Relaxed crystal structures

V2Zn (Fmmm), relaxed in r2SCAN:
{"group": "Fmmm", "cell": {"a": 3.181, "b": 3.972, "c": 12.718}, "sites": [["Zn", "4a", 0, 0, 0], ["V", "8i", 0, 0, 0.3301]]}

Ti2Nb2Zn (I4/mmm), relaxed in r2SCAN:
{"group": "I4/mmm", "cell": {"a": 3.259, "c": 15.803}, "sites": [["Zn", "2a", 0, 0, 0], ["Ti", "4e", 0, 0, 0.4022], ["Nb", "4e", 0, 0, 0.2]]}

Zr2Nb2Zn (I4/mmm), relaxed in PBEsol:
{"group": "I4/mmm", "cell": {"a": 3.34, "c": 16.668}, "sites": [["Zn", "2a", 0, 0, 0], ["Zr", "4e", 0, 0, 0.4009], ["Nb", "4e", 0, 0, 0.2063]]}

Zr2Nb2Zn (I4/mmm), relaxed in r2SCAN:
{"group": "I4/mmm", "cell": {"a": 3.372, "c": 16.9}, "sites": [["Zn", "2a", 0, 0, 0], ["Zr", "4e", 0, 0, 0.4006], ["Nb", "4e", 0, 0, 0.2068]]}

Sc2Nb4Zn (I4/mmm), relaxed in PBEsol:
{"group": "I4/mmm", "cell": {"a": 3.312, "c": 23.41}, "sites": [["Zn", "2a", 0, 0, 0], ["Sc", "4e", 0, 0, 0.4272], ["Nb", "4e", 0, 0, 0.1504], ["Nb", "4e", 0, 0, 0.2858]]}

Zr3Nb4Zn2 (I4/mmm), relaxed in r2SCAN:
{"group": "I4/mmm", "cell": {"a": 3.353, "c": 30.102}, "sites": [["Zr", "2a", 0, 0, 0], ["Zn", "4e", 0, 0, 0.4447], ["Zr", "4e", 0, 0, 0.111], ["Nb", "4e", 0, 0, 0.3294], ["Nb", "4e", 0, 0, 0.2216]]}

Zr2NbVZn (I4mm), relaxed in PBEsol:
{"group": "I4mm", "cell": {"a": 3.249, "c": 16.772}, "sites": [["Zn", "2a", 0, 0, 0], ["Zr", "2a", 0, 0, 0.6021], ["Nb", "2a", 0, 0, 0.213], ["V", "2a", 0, 0, 0.792], ["Zr", "2a", 0, 0, 0.3978]]}

Zr3Nb2Zn (P4mm), relaxed in r2SCAN:
{"group": "P4mm", "cell": {"a": 3.362, "c": 10.596}, "sites": [["Zn", "1a", 0, 0, 0], ["Zr", "1b", 0.5, 0.5, 0.1605], ["Nb", "1a", 0, 0, 0.3302], ["Nb", "1b", 0.5, 0.5, 0.4669], ["Zr", "1a", 0, 0, 0.6451], ["Zr", "1b", 0.5, 0.5, 0.84]]}

Zr2Nb2Zn (P4/mmm), relaxed in r2SCAN:
{"group": "P4/mmm", "cell": {"a": 3.374, "c": 16.891}, "sites": [["Zr", "1a", 0, 0, 0], ["Zn", "2h", 0.5, 0.5, 0.0973], ["Zr", "2g", 0, 0, 0.1958], ["Nb", "2h", 0.5, 0.5, 0.3019], ["Nb", "2g", 0, 0, 0.3872], ["Zr", "1d", 0.5, 0.5, 0.5]]}

Zr2Nb2Zn (R-3m), relaxed in r2SCAN:
{"group": "R-3m", "cell": {"a": 4.665, "c": 15.44}, "sites": [["Zn", "3a", 0, 0, 0], ["Nb", "6c", 0, 0, 0.1929], ["Zr", "6c", 0, 0, 0.3979]]}
